Relaxed surfaces of Cs2AgBi (Cmcm)

Miller indices refer to the conventional cell with roughly a = 11.5 Å, b = 8.8 Å, c = 7.0 Å. A slab's termination, or an adsorbate's site, needn't be the most stable one. Unless it was free, the lattice is the bulk crystal's, which may come from another functional.

A (100) slab (6 Ag, 6 Bi and 12 Cs atoms), relaxed in r2SCAN+rVV10:
24
Lattice="6.8675 0 0 0 8.4858 0 0 0 32.0031" pbc="T T F"
Cs 1.717 2.466 8.213
Cs 5.151 6.019 8.213
Bi 5.151 2.169 10.12
Bi 1.717 6.316 10.12
Ag 0 0 10.331
Ag 3.434 0 10.331
Cs 1.717 2.942 12.169
Cs 5.151 5.544 12.169
Cs 5.151 1.35 14.013
Cs 1.717 7.136 14.013
Bi 1.717 2.076 16.002
Ag 0 4.243 16.002
Ag 3.434 4.243 16.002
Bi 5.151 6.41 16.002
Cs 5.151 1.35 17.99
Cs 1.717 7.136 17.99
Cs 1.717 2.942 19.834
Cs 5.151 5.544 19.834
Ag 0 0 21.672
Ag 3.434 0 21.672
Bi 5.151 2.169 21.883
Bi 1.717 6.316 21.883
Cs 1.717 2.466 23.79
Cs 5.151 6.019 23.79

A (310) slab (6 Ag, 6 Bi and 12 Cs atoms), relaxed in r2SCAN+rVV10 with the first 8 atoms held:
24
Lattice="6.8675 0 0 0 14.0044 0 0 0 29.4436" pbc="T T F"
Bi 5.151 5.418 13.818
Cs 5.151 0.009 14.131
Cs 5.151 9.366 14.177
Ag 0 3.449 14.722
Ag 3.434 3.449 14.722
Cs 1.717 6.889 15.313
Cs 1.717 11.536 15.267
Bi 1.717 1.48 15.625
Cs 1.717 11.605 8.535
Bi 5.151 13.111 10.221
Cs 5.151 7.963 10.514
Ag 3.602 11.192 11.463
Ag 6.7 11.192 11.463
Cs 1.717 0.7 11.703
Cs 1.717 5.162 11.847
Bi 1.717 9.192 11.995
Bi 5.151 11.711 17.449
Cs 5.151 1.736 17.597
Cs 5.151 6.198 17.741
Ag 0.168 9.711 17.981
Ag 3.266 9.711 17.981
Cs 1.717 12.94 18.929
Bi 1.717 7.792 19.222
Cs 5.151 9.297 20.908

A (110) slab (4 Ag, 4 Bi and 8 Cs atoms), relaxed in r2SCAN+rVV10:
16
Lattice="6.8675 0 0 0 7.2184 0 0 0 29.9969" pbc="T T F"
Cs 5.151 0.328 8.642
Bi 5.151 3.805 9.894
Cs 1.717 5.305 10.265
Ag 3.519 2.32 11.577
Ag 6.782 2.32 11.577
Cs 5.151 6.219 12.894
Bi 1.717 0.944 13.17
Cs 1.717 4.523 14.881
Cs 5.151 2.169 15.116
Bi 5.151 5.748 16.827
Cs 1.717 0.472 17.103
Ag 0.085 4.372 18.42
Ag 3.348 4.372 18.42
Cs 5.151 1.387 19.732
Bi 1.717 2.887 20.103
Cs 1.717 6.363 21.355
